Relaxed point defects in KCuZrS3 (Cmcm)

Each is one defect in a periodic cell, named by the atoms that it adds and removes. Nearby atoms may have rearranged, and its site needn't be the most stable one. Unless it was free, the lattice is the bulk crystal's, which may come from another functional.

One S vacancy (Cu10K10S29Zr10, charge +2), loosely relaxed in r2SCAN:
59
Lattice="0 0 9.8082 -9.3813 -7.053 0 9.3813 -7.053 0" pbc="T T T"
Zr -5.748 -7.13 0.016
Zr 5.745 -7.124 0.015
S -3.692 -8.723 0.484
S 3.694 -8.725 0.485
S -1.857 -1.743 0.522
S 1.856 -1.749 0.525
S 0.001 -13.24 2.439
Cu -7.509 -7.569 2.446
Cu -3.799 -7.592 2.448
Cu 3.799 -7.592 2.448
Cu 7.509 -7.568 2.446
S -5.641 -6.199 2.433
S -1.918 -6.214 2.428
S 1.92 -6.214 2.428
S 5.641 -6.198 2.433
K -3.767 -3.608 2.482
K 0 -3.636 2.493
K 3.769 -3.609 2.48
K -1.917 -10.707 2.561
K 1.92 -10.709 2.564
Cu 0.001 -7.228 2.795
S -3.756 -8.78 4.39
S 0.002 -8.781 4.376
S 3.758 -8.78 4.39
S -1.871 -1.727 4.369
S 1.873 -1.732 4.368
Zr -5.66 -7.085 4.891
Zr 5.659 -7.085 4.891
Zr 0.004 -0.019 4.888
Zr -1.916 -7.083 4.985
Zr 1.921 -7.084 4.983
S -1.871 -12.419 5.41
S 1.873 -12.416 5.41
S -3.755 -5.37 5.398
S 0.003 -5.389 5.423
S 3.753 -5.369 5.397
K -3.729 -10.48 7.246
K 0.001 -10.525 7.203
K 3.73 -10.479 7.245
Cu -3.783 -6.537 7.33
Cu 3.785 -6.534 7.33
K -1.859 -3.43 7.268
K 1.863 -3.431 7.27
S -5.643 -7.932 7.352
S -1.897 -7.922 7.437
S 1.901 -7.92 7.437
S 5.644 -7.932 7.353
Cu 0.001 -6.574 7.361
Cu -7.509 -6.547 7.354
Cu 7.51 -6.549 7.355
S 0.001 -0.873 7.352
S -3.879 -5.243 9.228
S 3.879 -5.244 9.229
S -1.87 -12.398 9.284
S 1.875 -12.395 9.282
S 0 -5.468 9.358
Zr 0.004 -14.088 9.784
Zr -2.149 -6.796 9.761
Zr 2.156 -6.788 9.759

One Cu vacancy (Cu9K10S30Zr10, charge -1), loosely relaxed in r2SCAN:
59
Lattice="0 0 9.8082 -9.3813 -7.053 0 9.3813 -7.053 0" pbc="T T T"
Zr 0.001 -14.103 0.001
Zr -1.838 -7.09 0.028
Zr 1.84 -7.088 0.03
S -3.776 -8.768 0.517
S 3.781 -8.768 0.518
S 0.002 -8.737 0.509
S -1.87 -1.704 0.521
S 1.873 -1.704 0.52
K -1.841 -10.596 2.448
K 1.846 -10.595 2.448
S -5.64 -6.168 2.449
S -1.889 -6.207 2.445
S 1.889 -6.207 2.446
S 5.642 -6.167 2.45
S 0.002 -13.221 2.451
Cu -7.509 -7.557 2.451
Cu -3.756 -7.558 2.451
Cu 3.763 -7.552 2.451
Cu 7.512 -7.556 2.452
K 0.002 -3.678 2.457
K -3.731 -3.636 2.452
K 3.735 -3.635 2.451
S -3.776 -8.77 4.384
S 3.779 -8.769 4.381
S 0.003 -8.744 4.392
S -1.868 -1.705 4.382
S 1.872 -1.705 4.382
Zr -1.836 -7.085 4.842
Zr 1.843 -7.085 4.846
Zr -9.379 -7.05 4.9
Zr -5.613 -7.041 4.903
Zr 5.617 -7.043 4.901
S -1.871 -12.393 5.425
S 1.873 -12.392 5.425
S -3.748 -5.348 5.417
S 0.004 -5.346 5.416
S 3.749 -5.348 5.417
K -3.749 -10.494 7.354
K 3.752 -10.494 7.354
K 0.003 -10.43 7.357
S -5.63 -7.925 7.355
S -1.881 -7.918 7.354
S 1.883 -7.918 7.352
S 5.632 -7.927 7.355
Cu -7.507 -6.544 7.355
Cu -3.757 -6.546 7.356
Cu 0.002 -6.547 7.356
Cu 3.76 -6.546 7.355
Cu 7.509 -6.545 7.354
K -1.877 -3.455 7.351
K 1.882 -3.455 7.352
S 0.001 -0.874 7.354
S -1.871 -12.394 9.283
S 1.875 -12.394 9.284
S -3.745 -5.35 9.292
S -0.001 -5.346 9.29
S 3.75 -5.349 9.292
Zr -5.614 -7.043 9.806
Zr 5.617 -7.042 9.804

One Zr vacancy (Cu10K10S30Zr9, charge -4), relaxed in r2SCAN:
59
Lattice="0 0 9.8082 -9.3813 -7.053 0 9.3813 -7.053 0" pbc="T T T"
S 0.002 -8.755 0.537
S -3.679 -8.763 0.551
S 3.681 -8.761 0.55
S -2.095 -1.812 0.585
S 2.098 -1.813 0.585
K -1.838 -10.779 2.331
K 1.84 -10.778 2.331
K 0 -3.468 2.252
Cu -7.485 -7.555 2.445
Cu 7.493 -7.556 2.445
S 0.002 -13.286 2.522
Cu 0 -7.554 2.458
Cu -3.68 -7.523 2.456
Cu 3.681 -7.522 2.456
S -5.597 -6.175 2.472
S 5.599 -6.176 2.472
S -1.841 -6.129 2.464
S 1.841 -6.128 2.464
K -3.798 -3.608 2.459
K 3.798 -3.609 2.461
S -3.716 -8.766 4.364
S 0.001 -8.775 4.371
S 3.718 -8.767 4.364
S -1.924 -1.733 4.386
S 1.924 -1.732 4.386
Zr -5.669 -7.052 4.903
Zr -1.879 -7.054 4.902
Zr 1.878 -7.053 4.903
Zr 5.667 -7.052 4.902
Zr -0.002 -0.001 4.901
S -1.924 -12.373 5.418
S 1.924 -12.374 5.419
S -3.716 -5.341 5.441
S 0 -5.333 5.435
S 3.717 -5.339 5.441
K -3.796 -10.497 7.34
K 3.799 -10.497 7.343
S -1.84 -7.978 7.341
S 1.842 -7.977 7.341
S -5.596 -7.931 7.332
S 5.6 -7.928 7.331
Cu 0.001 -6.552 7.348
S 0.002 -0.817 7.28
Cu -3.68 -6.583 7.35
Cu 3.682 -6.583 7.351
Cu -7.483 -6.549 7.36
Cu 7.492 -6.548 7.36
K -1.837 -3.325 7.473
K 1.839 -3.327 7.471
K 0.002 -10.638 7.551
S -2.097 -12.29 9.219
S 2.099 -12.292 9.219
S -0.001 -5.35 9.267
S -3.679 -5.343 9.254
S 3.681 -5.342 9.254
Zr -5.783 -7.053 9.806
Zr -1.926 -7.054 9.807
Zr 1.927 -7.051 9.807
Zr 5.785 -7.052 9.805

One Zr vacancy (Cu10K10S30Zr9, charge -3, atomic moments summing to 0.8 μB), relaxed in r2SCAN:
59
Lattice="0 0 9.8082 -9.3813 -7.053 0 9.3813 -7.053 0" pbc="T T T"
S 0.002 -8.751 0.536
S -3.688 -8.761 0.553
S 3.689 -8.759 0.551
S -2.088 -1.81 0.581
S 2.091 -1.812 0.582
K -1.835 -10.76 2.333
K 1.838 -10.759 2.334
K 0 -3.481 2.256
Cu -7.493 -7.556 2.433
Cu 7.499 -7.554 2.432
S 0.003 -13.301 2.511
Cu -3.687 -7.518 2.457
Cu 0 -7.549 2.457
Cu 3.689 -7.518 2.456
S -5.61 -6.178 2.474
S 5.612 -6.178 2.472
S -1.846 -6.132 2.464
S 1.847 -6.132 2.464
K -3.798 -3.61 2.457
K 3.798 -3.611 2.46
S -3.72 -8.764 4.365
S 0.001 -8.773 4.37
S 3.722 -8.763 4.365
S -1.915 -1.725 4.385
S 1.917 -1.724 4.387
Zr -5.654 -7.052 4.903
Zr -1.872 -7.054 4.902
Zr 1.872 -7.053 4.903
Zr 5.654 -7.053 4.901
Zr -0.001 0 4.9
S -1.915 -12.381 5.416
S 1.916 -12.382 5.418
S -3.72 -5.343 5.44
S 0 -5.334 5.435
S 3.721 -5.343 5.439
K -3.796 -10.495 7.342
K 3.799 -10.494 7.345
S -1.846 -7.974 7.341
S 1.848 -7.973 7.341
S -5.61 -7.928 7.332
S 5.613 -7.927 7.33
Cu 0.001 -6.558 7.349
Cu 3.689 -6.587 7.35
S 0.001 -0.803 7.291
Cu -7.493 -6.551 7.373
Cu -3.687 -6.588 7.35
Cu 7.498 -6.549 7.371
K 0.001 -10.626 7.547
K -1.835 -3.346 7.47
K 1.836 -3.346 7.47
S -2.089 -12.293 9.221
S 2.091 -12.294 9.223
S 0 -5.354 9.268
S -3.687 -5.345 9.253
S 3.689 -5.344 9.252
Zr -5.776 -7.053 9.807
Zr -1.924 -7.054 9.806
Zr 1.926 -7.052 9.807
Zr 5.778 -7.052 9.806

One interstitial S atom (Cu10K10S31Zr10, charge -2), relaxed in r2SCAN:
61
Lattice="0 0 9.8082 -9.3813 -7.053 0 9.3813 -7.053 0" pbc="T T T"
Zr 0.006 -13.985 0.019
Zr -5.644 -6.937 0.022
Zr 1.878 -6.592 0.034
Zr -1.882 -7.189 0.054
Zr 5.632 -7.195 0.053
S 1.893 -4.199 0.32
S -3.904 -8.773 0.54
S 0.052 -8.705 0.53
S 3.694 -8.705 0.53
S -1.726 -1.722 0.539
S 1.869 -1.405 0.628
K -1.938 -10.625 2.346
K -3.696 -3.573 2.347
K 1.873 -10.59 2.384
S -0.039 -13.094 2.506
Cu -0.087 -7.626 2.52
Cu 3.835 -7.625 2.519
Cu -3.836 -7.543 2.452
Cu 7.587 -7.546 2.451
S -1.907 -6.224 2.479
S 5.657 -6.226 2.478
S -5.594 -6.041 2.507
Cu -7.506 -7.331 2.557
S 1.873 -6.361 2.604
K -0.005 -3.674 2.596
K 3.759 -3.675 2.614
S -0.042 -8.877 4.429
S 3.79 -8.878 4.427
S -3.824 -8.767 4.372
S -1.807 -1.717 4.371
S 1.875 -1.647 4.372
Zr 0.002 -14.045 4.935
Zr -1.891 -7.136 4.932
Zr 5.641 -7.139 4.93
Zr -5.636 -6.991 4.937
Zr 1.874 -7.182 4.97
S -1.915 -12.404 5.443
S 1.873 -12.327 5.438
S -0.006 -5.429 5.41
S 3.755 -5.432 5.412
S -3.719 -5.35 5.444
K 1.874 -3.445 7.176
K -3.785 -10.505 7.269
S -1.97 -8.055 7.331
S 5.722 -8.06 7.329
Cu -0.084 -6.72 7.258
Cu 3.835 -6.727 7.257
K -1.844 -3.456 7.273
K -0.01 -10.482 7.404
K 3.76 -10.482 7.404
S -5.665 -7.891 7.372
Cu -3.761 -6.557 7.369
Cu 7.511 -6.557 7.368
Cu -7.506 -6.479 7.358
S 0.033 -0.837 7.371
S 1.874 -7.924 7.451
S -0.4 -5.444 9.071
S 4.16 -5.449 9.064
S 1.875 -12.254 9.246
S -1.868 -12.36 9.269
S -3.765 -5.31 9.272

One interstitial K atom (Cu10K11S30Zr10, charge +1), relaxed in r2SCAN:
61
Lattice="0 0 9.8082 -9.3813 -7.053 0 9.3813 -7.053 0" pbc="T T T"
S -0.06 -8.792 0.538
S -3.722 -8.658 0.482
S -1.817 -1.737 0.537
S 1.84 -1.599 0.481
S 3.752 -8.887 0.555
K 3.739 -3.706 1.047
S -0.027 -13.195 2.441
K -1.895 -10.659 2.437
K 1.842 -10.688 2.438
Cu 3.751 -7.609 2.446
Cu -7.507 -7.512 2.446
Cu -3.752 -7.515 2.446
Cu 0.008 -7.548 2.444
Cu 7.496 -7.548 2.444
S 1.921 -6.197 2.438
S 5.581 -6.198 2.438
S -5.629 -6.136 2.444
S -1.852 -6.144 2.44
K -3.721 -3.634 2.438
K 0.015 -3.605 2.44
K 3.76 -3.712 3.794
S 3.752 -8.89 4.328
S -0.06 -8.795 4.344
S -1.817 -1.742 4.344
S -3.721 -8.663 4.405
S 1.846 -1.611 4.403
Zr -0.037 -14.037 4.894
Zr 1.87 -7.224 4.894
Zr 5.634 -7.226 4.898
Zr -1.84 -6.983 4.896
Zr -5.628 -6.934 4.918
S -1.986 -12.435 5.42
S 1.848 -12.343 5.426
S 0.108 -5.382 5.42
S -3.725 -5.289 5.427
S 3.752 -5.663 5.686
K -0.122 -10.583 7.336
K 3.751 -10.563 7.344
K -3.724 -10.482 7.332
S 1.753 -8.183 7.342
S 5.75 -8.184 7.342
S -5.629 -7.89 7.348
S -1.871 -7.887 7.344
Cu 3.752 -7.125 7.344
Cu 0.062 -6.593 7.348
Cu 7.44 -6.595 7.348
Cu -7.507 -6.523 7.35
K -1.755 -3.528 7.339
K 1.845 -3.428 7.328
S -0.006 -0.833 7.344
Cu -3.75 -6.523 7.35
S 3.753 -5.666 8.996
S -1.991 -12.43 9.267
S 1.847 -12.336 9.264
S 0.111 -5.378 9.269
S -3.725 -5.285 9.265
Zr -0.04 -14.031 9.777
Zr 1.87 -7.227 9.785
Zr 5.632 -7.227 9.79
Zr -1.84 -6.983 9.779
Zr -5.63 -6.927 9.789

One interstitial Cu atom (Cu11K10S30Zr10, charge +1), relaxed in r2SCAN:
61
Lattice="0 0 9.8082 -9.3813 -7.053 0 9.3813 -7.053 0" pbc="T T T"
Zr -1.889 -7.065 0.034
Zr 1.876 -7.082 0.004
Zr 5.639 -7.065 0.038
Cu 1.876 -4.143 0.132
S -3.707 -8.791 0.537
S 0.008 -8.745 0.542
S 3.742 -8.744 0.544
S 1.877 -1.889 0.505
S -1.922 -1.739 0.537
S 0.021 -13.302 2.441
Cu -7.507 -7.654 2.401
S -5.655 -6.247 2.439
S 1.873 -6.095 2.436
K -1.819 -10.694 2.477
K 1.874 -10.688 2.487
Cu -3.737 -7.57 2.461
Cu 7.484 -7.573 2.462
Cu 0.013 -7.506 2.454
Cu 3.73 -7.503 2.455
S -1.891 -6.163 2.459
S 5.64 -6.164 2.46
K -3.812 -3.639 2.477
K -0.112 -3.59 2.668
K 3.86 -3.59 2.667
S -3.718 -8.754 4.408
S 0.014 -8.727 4.378
S 3.736 -8.723 4.38
S -1.912 -1.701 4.41
S 1.874 -1.707 4.371
Zr -5.619 -7.059 4.919
Zr 9.368 -7.06 4.919
Zr -1.876 -7.041 4.915
Zr 1.873 -7.02 4.897
Zr 5.628 -7.04 4.918
S -1.858 -12.395 5.428
S 1.873 -12.427 5.442
S -3.771 -5.341 5.428
S -0.019 -5.316 5.423
S 3.767 -5.319 5.422
K 1.877 -3.361 6.99
K -3.695 -10.477 7.371
K 0.016 -10.494 7.373
K 3.733 -10.493 7.374
S -5.604 -7.962 7.356
S -1.839 -7.881 7.379
S 1.875 -7.879 7.357
S 5.591 -7.881 7.378
Cu -7.505 -6.609 7.36
Cu -3.756 -6.549 7.357
Cu 0.021 -6.481 7.371
Cu 3.732 -6.483 7.37
Cu 7.508 -6.548 7.357
K -1.933 -3.424 7.37
S -0.025 -0.909 7.356
S 1.875 -12.5 9.309
S -1.853 -12.43 9.309
S -3.778 -5.378 9.308
S 0.004 -5.264 9.306
S 3.747 -5.264 9.305
Zr -5.597 -7.102 9.805
Zr -0.034 -0.05 9.806

One interstitial Zr atom (Cu10K10S30Zr11, charge +4), loosely relaxed in r2SCAN:
61
Lattice="0 0 9.8082 -9.3813 -7.053 0 9.3813 -7.053 0" pbc="T T T"
S -3.818 -8.85 0.482
S -0.032 -8.81 0.465
S 3.688 -8.7 0.49
S 1.762 -1.745 0.5
S -2.01 -1.672 0.616
K -3.865 -4.03 2.111
Zr 3.627 -7.036 2.213
S 0.106 -13.102 2.446
K -1.807 -10.563 2.444
Cu -7.594 -7.617 2.445
Cu -3.791 -7.647 2.421
Cu -0.061 -7.629 2.4
Cu 7.868 -7.472 2.43
S -5.694 -6.317 2.415
S -1.933 -6.29 2.391
S 1.51 -5.955 2.423
S 5.786 -5.97 2.443
K 1.928 -10.669 2.46
K -0.233 -3.502 2.516
K 3.649 -3.413 2.469
Cu 5.811 -8.437 2.967
S 3.822 -8.582 4.124
S -3.807 -8.836 4.366
S 0.024 -8.747 4.367
S 1.78 -1.709 4.404
S -1.914 -1.584 4.456
Zr -2.038 -7.127 4.844
Zr 0.083 -14.021 4.903
Zr -5.666 -7.086 4.89
Zr 1.6 -6.904 4.938
Zr 5.702 -6.724 5.096
S 1.909 -12.359 5.43
S -3.792 -5.362 5.359
S -0.145 -5.284 5.396
S 3.657 -5.288 5.425
S -1.84 -12.224 5.456
K 3.75 -10.522 7.308
S -5.693 -7.964 7.32
S -1.931 -7.965 7.295
S 1.82 -7.907 7.251
S 5.617 -7.863 7.316
Cu -3.814 -6.603 7.266
Cu -0.107 -6.518 7.284
Cu 7.508 -6.43 7.35
K -1.951 -3.412 7.316
K 0.018 -10.469 7.355
K -3.833 -10.44 7.398
Cu -7.513 -6.53 7.35
Cu 3.704 -6.51 7.389
K 1.788 -3.387 7.38
S -0.049 -0.799 7.353
S -3.816 -5.413 9.189
S -0.154 -5.325 9.212
S 1.884 -12.386 9.275
S -1.857 -12.295 9.277
S 3.669 -5.462 9.468
Zr 1.547 -7.04 9.552
Zr 5.811 -6.941 9.614
Zr -2.04 -7.149 9.747
Zr -5.683 -7.125 9.766
Zr -9.297 -7.005 9.787

One interstitial Zr atom (Cu10K10S30Zr11, charge +3, atomic moments summing to 0.7 μB), loosely relaxed in r2SCAN:
61
Lattice="0 0 9.8082 -9.3813 -7.053 0 9.3813 -7.053 0" pbc="T T T"
S 3.612 -8.763 0.401
S -3.824 -8.839 0.482
S -0.072 -8.81 0.466
S 1.755 -1.739 0.502
S -1.995 -1.706 0.661
Zr 3.662 -7.06 2.14
K -3.894 -4.007 2.069
K -1.811 -10.566 2.434
K 1.921 -10.643 2.447
Cu -7.588 -7.618 2.447
Cu -3.798 -7.631 2.416
Cu -0.07 -7.612 2.391
Cu 7.906 -7.476 2.449
S -5.7 -6.303 2.416
S -1.942 -6.27 2.382
S 1.525 -5.957 2.406
S 0.124 -13.089 2.46
S 5.819 -5.968 2.496
K -0.215 -3.514 2.531
K 3.654 -3.43 2.477
Cu 5.853 -8.434 2.961
S 3.858 -8.593 4.097
S -3.801 -8.82 4.36
S 0.026 -8.738 4.353
S 1.786 -1.705 4.409
S -1.888 -1.582 4.473
Zr -2.018 -7.109 4.837
Zr 0.076 -14.007 4.922
Zr -5.669 -7.085 4.886
Zr 1.633 -6.892 4.878
Zr 5.693 -6.724 5.104
S 1.918 -12.35 5.441
S -3.791 -5.36 5.358
S -0.135 -5.28 5.381
S 3.658 -5.271 5.446
S -1.828 -12.224 5.468
S 1.816 -7.892 7.222
K 3.748 -10.492 7.306
S -5.694 -7.971 7.318
S -1.936 -7.971 7.284
S 5.61 -7.847 7.33
Cu -3.816 -6.607 7.26
Cu -0.112 -6.521 7.262
K -1.958 -3.403 7.316
K -3.821 -10.459 7.425
K 0.014 -10.471 7.381
Cu -7.512 -6.532 7.354
Cu 3.702 -6.503 7.401
Cu 7.514 -6.436 7.357
K 1.783 -3.398 7.404
S -0.044 -0.809 7.364
S -3.837 -5.414 9.177
S -0.173 -5.336 9.194
S 1.882 -12.385 9.277
S -1.867 -12.324 9.297
Zr 1.562 -7.068 9.546
S 3.641 -5.466 9.49
Zr -2.023 -7.128 9.731
Zr 5.751 -7 9.717
Zr 0.053 -14.029 9.786
Zr -5.691 -7.135 9.77

S in place of one K atom (Cu10K9S31Zr10, charge +1), loosely relaxed in r2SCAN:
60
Lattice="0 0 9.8082 -9.3813 -7.053 0 9.3813 -7.053 0" pbc="T T T"
Zr 0.005 -0.006 0.01
S 0.003 -8.774 0.471
S -3.713 -8.703 0.543
S 3.713 -8.701 0.544
S -1.897 -1.656 0.505
S 1.899 -1.659 0.507
S 0.001 -13.21 2.444
K -1.882 -10.654 2.444
K 1.884 -10.653 2.444
Cu -0.007 -7.775 2.447
Cu -4.089 -7.666 2.444
Cu 4.089 -7.662 2.443
Cu -7.506 -7.532 2.447
Cu 7.507 -7.531 2.445
S -5.639 -6.089 2.446
S 5.639 -6.087 2.445
S -1.616 -5.972 2.444
S 1.627 -5.974 2.444
S 0.005 -4.656 2.443
K -3.623 -3.579 2.444
K 3.619 -3.58 2.442
S -3.716 -8.706 4.344
S 3.714 -8.702 4.343
S 0.002 -8.778 4.42
S -1.899 -1.658 4.385
S 1.903 -1.657 4.388
Zr -5.657 -6.995 4.91
Zr 5.659 -6.995 4.908
Zr 0.001 -0.005 4.882
Zr -1.867 -7.062 5.009
Zr 1.869 -7.06 5.008
S -1.879 -12.363 5.431
S 1.881 -12.362 5.43
S -3.703 -5.328 5.419
S 3.701 -5.326 5.419
S 0.003 -5.401 5.503
K -3.796 -10.521 7.346
K 0.001 -10.548 7.346
K 3.799 -10.521 7.344
S -1.909 -8 7.349
S 1.91 -7.999 7.348
S -5.609 -7.893 7.348
S 5.61 -7.891 7.349
K -1.862 -3.372 7.343
K 1.863 -3.369 7.343
Cu 0.001 -6.656 7.351
Cu -7.492 -6.525 7.353
Cu -3.726 -6.524 7.351
Cu 3.725 -6.522 7.351
Cu 7.495 -6.528 7.355
S 0.002 -0.84 7.351
S 0.004 -5.396 9.193
S -1.876 -12.362 9.275
S 1.878 -12.356 9.271
S -3.701 -5.325 9.28
S 3.699 -5.324 9.279
Zr -1.864 -7.06 9.69
Zr 1.868 -7.059 9.689
Zr -5.66 -6.993 9.789
Zr 5.657 -6.994 9.789

S in place of one K atom (Cu10K9S31Zr10, charge -1), loosely relaxed in r2SCAN:
60
Lattice="0 0 9.8082 -9.3813 -7.053 0 9.3813 -7.053 0" pbc="T T T"
Zr -1.875 -7.187 0.015
Zr -5.577 -7.083 0.038
Zr 5.563 -6.911 0.003
Zr 1.866 -7.242 0.073
S -1.167 -3.284 0.314
S -3.822 -8.868 0.534
S 0.016 -8.946 0.542
S 3.894 -8.802 0.549
S 1.819 -1.549 0.545
S -1.811 -1.367 0.614
S 0.033 -13.049 2.505
K -1.939 -10.654 2.504
K 2.024 -10.656 2.515
Cu -3.765 -7.661 2.461
Cu 0.021 -7.732 2.465
Cu 3.789 -7.588 2.47
Cu -7.522 -7.44 2.486
S -1.84 -6.36 2.46
S 1.841 -6.314 2.471
S -5.547 -6.165 2.471
S 5.563 -6.075 2.494
K -3.411 -3.653 2.494
K 3.4 -3.618 2.481
Cu 7.506 -7.358 2.576
S 0.029 -8.879 4.424
S -3.819 -8.839 4.405
S 3.84 -8.774 4.413
S -1.849 -1.583 4.418
S 1.818 -1.619 4.4
Zr 0.017 -13.993 4.912
Zr -1.869 -7.172 4.904
Zr -5.633 -7.08 4.916
Zr 1.885 -7.14 4.938
Zr 5.63 -6.982 4.929
S 1.943 -12.333 5.447
S -3.708 -5.425 5.439
S -1.901 -12.305 5.455
S 0 -5.492 5.467
S 3.676 -5.351 5.465
K -1.852 -3.45 7.094
K 0.023 -10.51 7.348
Cu -0.002 -6.783 7.335
K -3.862 -10.519 7.355
K 3.895 -10.513 7.369
S -1.918 -8.093 7.359
S 1.945 -8.062 7.371
S -5.685 -7.959 7.37
S 5.662 -7.868 7.403
Cu -3.749 -6.665 7.35
Cu 3.73 -6.567 7.384
Cu -7.471 -6.468 7.379
Cu 7.492 -6.441 7.394
S 0.002 -0.737 7.406
K 1.705 -3.443 7.568
S -1.909 -12.278 9.32
S 2.007 -12.274 9.288
S 0.031 -5.631 9.266
S -3.702 -5.461 9.264
S 3.642 -5.36 9.315
Zr 0.111 -13.848 9.797

S in place of one K atom (Cu10K9S31Zr10, charge -3), loosely relaxed in r2SCAN:
60
Lattice="0 0 9.8082 -9.3813 -7.053 0 9.3813 -7.053 0" pbc="T T T"
Zr -5.661 -7.051 0.017
Zr 1.883 -7.137 0.005
Zr 5.664 -7.037 0.012
S -0.001 -8.885 0.48
S -3.852 -8.817 0.488
S 3.857 -8.804 0.492
S -1.801 -1.543 0.495
S 1.787 -1.54 0.5
S -0.003 -13.048 2.45
K -2.006 -10.642 2.438
K 2.014 -10.643 2.438
Cu 0.001 -7.757 2.446
Cu -3.773 -7.665 2.446
Cu 3.747 -7.65 2.446
Cu -7.529 -7.425 2.447
Cu 7.521 -7.432 2.447
S -1.846 -6.38 2.445
S 1.824 -6.345 2.444
S -5.566 -6.141 2.446
S 5.565 -6.134 2.444
K 3.238 -3.614 2.45
S 0.081 -3.723 2.481
K -3.14 -3.623 2.451
S -0.001 -8.896 4.405
S -3.85 -8.825 4.4
S 3.857 -8.814 4.393
S -1.796 -1.539 4.401
S 1.783 -1.539 4.394
Zr 0.004 -13.932 4.92
Zr -5.667 -7.052 4.88
Zr -1.885 -7.145 4.881
Zr 1.884 -7.147 4.864
Zr 5.666 -7.037 4.882
S -1.937 -12.264 5.433
S 1.94 -12.27 5.435
S -0.008 -5.48 5.407
S -3.7 -5.375 5.424
S 3.695 -5.371 5.421
K -3.857 -10.506 7.348
K 0.002 -10.498 7.345
S -1.916 -8.04 7.349
S 1.914 -8.03 7.349
S -5.681 -7.905 7.348
S 5.675 -7.896 7.348
Cu -3.734 -6.591 7.349
Cu 3.733 -6.583 7.35
Cu 7.489 -6.438 7.348
K -1.82 -3.464 7.334
K 1.804 -3.473 7.331
K 3.851 -10.5 7.351
Cu -0.007 -6.686 7.354
Cu -7.493 -6.442 7.35
S -0.002 -0.744 7.354
S -1.937 -12.265 9.263
S 1.936 -12.272 9.265
S -0.008 -5.46 9.281
S -3.702 -5.366 9.268
S 3.697 -5.363 9.271
Zr 0.002 -13.929 9.807
Zr -1.883 -7.136 9.805

S in place of one K atom (Cu10K9S31Zr10, charge -2, atomic moments summing to 0.6 μB), loosely relaxed in r2SCAN:
60
Lattice="0 0 9.8082 -9.3813 -7.053 0 9.3813 -7.053 0" pbc="T T T"
Zr 0.011 -13.97 0.002
Zr -5.642 -7.026 0.009
Zr 5.632 -7.009 0.008
S 0.005 -8.886 0.476
S -3.843 -8.802 0.484
S 3.83 -8.782 0.506
S -1.845 -1.545 0.486
S 1.836 -1.548 0.485
S 0.002 -13.086 2.448
K -1.989 -10.644 2.436
K 2.009 -10.65 2.436
Cu 0.006 -7.766 2.447
Cu -3.787 -7.661 2.447
Cu -7.509 -7.451 2.449
Cu 7.509 -7.448 2.448
S -1.849 -6.395 2.444
S 1.817 -6.34 2.443
S -5.563 -6.136 2.447
S 5.573 -6.117 2.447
K -3.178 -3.649 2.44
K 3.287 -3.624 2.443
Cu 3.764 -7.608 2.451
S 0.104 -3.708 2.461
S 0.005 -8.894 4.412
S -3.842 -8.81 4.405
S 3.831 -8.791 4.39
S -1.855 -1.553 4.407
S 1.848 -1.554 4.41
Zr 0.009 -13.981 4.903
Zr -1.866 -7.144 4.889
Zr 1.862 -7.132 4.88
Zr -5.632 -7.023 4.892
Zr 5.624 -7.009 4.892
S -1.918 -12.296 5.421
S 1.917 -12.291 5.421
S -0.009 -5.469 5.432
S -3.687 -5.372 5.422
S 3.677 -5.358 5.423
K 0 -10.501 7.35
S -1.917 -8.043 7.35
S 1.911 -8.028 7.348
S -5.668 -7.89 7.349
S 5.654 -7.884 7.349
Cu -0.009 -6.694 7.349
Cu 7.488 -6.452 7.349
Cu -7.495 -6.447 7.348
K -1.831 -3.446 7.342
K 1.811 -3.447 7.339
S -0.002 -0.756 7.349
K -3.851 -10.506 7.35
K 3.842 -10.499 7.352
Cu -3.723 -6.583 7.35
Cu 3.72 -6.57 7.351
S -1.92 -12.29 9.272
S 1.918 -12.284 9.271
S -0.01 -5.463 9.257
S -3.691 -5.37 9.274
S 3.677 -5.354 9.273
Zr -1.868 -7.14 9.798
Zr 1.865 -7.129 9.801

S in place of one Cu atom (Cu9K10S31Zr10, charge +3), loosely relaxed in r2SCAN:
60
Lattice="0 0 9.8082 -9.3813 -7.053 0 9.3813 -7.053 0" pbc="T T T"
Zr -5.74 -7.122 0.009
Zr 5.735 -7.123 0.007
S -3.736 -8.758 0.476
S 3.74 -8.764 0.467
S -1.858 -1.752 0.52
S 1.855 -1.762 0.517
S 0.029 -8.626 0.819
Cu -7.544 -7.611 2.449
S 0.049 -7.35 2.44
S 5.671 -6.226 2.449
K -0.009 -3.66 2.449
S -0.003 -13.258 2.45
K -1.931 -10.755 2.451
K 1.937 -10.768 2.452
Cu 3.891 -7.658 2.451
Cu -3.873 -7.638 2.453
Cu 7.529 -7.6 2.452
S -5.689 -6.236 2.45
S -2.173 -6.158 2.451
S 2.143 -6.234 2.45
K -3.828 -3.556 2.45
K 3.811 -3.559 2.451
S 0.03 -8.619 4.069
S -3.737 -8.754 4.431
S 3.737 -8.763 4.434
S -1.855 -1.752 4.384
S 1.852 -1.768 4.378
Zr -9.371 -7.057 4.912
Zr -5.749 -7.125 4.891
Zr 5.731 -7.124 4.891
Zr -2.082 -6.906 4.982
Zr 2.086 -6.918 5.028
S -1.866 -12.411 5.413
S 1.866 -12.399 5.419
S 0.013 -5.401 5.367
S -3.839 -5.308 5.444
S 3.83 -5.298 5.444
K -0.003 -10.615 7.347
K 1.846 -3.411 7.349
K -3.729 -10.473 7.354
K 3.739 -10.491 7.354
S -5.647 -7.931 7.356
S -1.871 -7.923 7.351
S 1.883 -7.941 7.353
S 5.644 -7.93 7.354
Cu -7.507 -6.544 7.356
Cu -3.769 -6.544 7.352
Cu 0.01 -6.541 7.356
Cu 3.781 -6.532 7.354
Cu 7.507 -6.549 7.354
K -1.845 -3.42 7.351
S 0.001 -0.866 7.354
S -1.868 -12.408 9.293
S 1.867 -12.402 9.294
S 0.014 -5.404 9.345
S -3.836 -5.305 9.26
S 3.83 -5.298 9.264
Zr -2.087 -6.908 9.715
Zr 2.09 -6.922 9.676
Zr 0.005 -0.002 9.801
